Relaxed crystal structures

SrIn2Se4 (Cccm), relaxed in r2SCAN:
{"group": "Cccm", "cell": {"a": 6.797, "b": 11.027, "c": 11.136}, "sites": [["Sr", "4a", 0, 0, 0.25], ["In", "8l", -0.0028, 0.2724, 0], ["Se", "8l", 0.2199, 0.073, 0], ["Se", "8k", 0.25, 0.25, 0.3216]]}

InAl3Se6 (Pc), relaxed in r2SCAN:
{"group": "Pn", "cell": {"a": 11.994, "b": 6.853, "c": 7.519, "beta": 121.11}, "sites": [["In", "2a", 0, 0.8209, 0], ["Al", "2a", 0.5121, 0.312, 0.0152], ["Al", "2a", 0.3504, 0.833, 0.0215], ["Al", "2a", 0.8406, 0.3517, 0.0209], ["Se", "2a", 0.1489, 0.8486, 0.4117], ["Se", "2a", 0.6502, 0.3521, 0.3897], ["Se", "2a", 0.4724, 0.8055, 0.3991], ["Se", "2a", 0.976, 0.3445, 0.401], ["Se", "2a", 0.8147, 0.8449, 0.4073], ["Se", "2a", 0.2839, 0.3379, 0.3833]]}
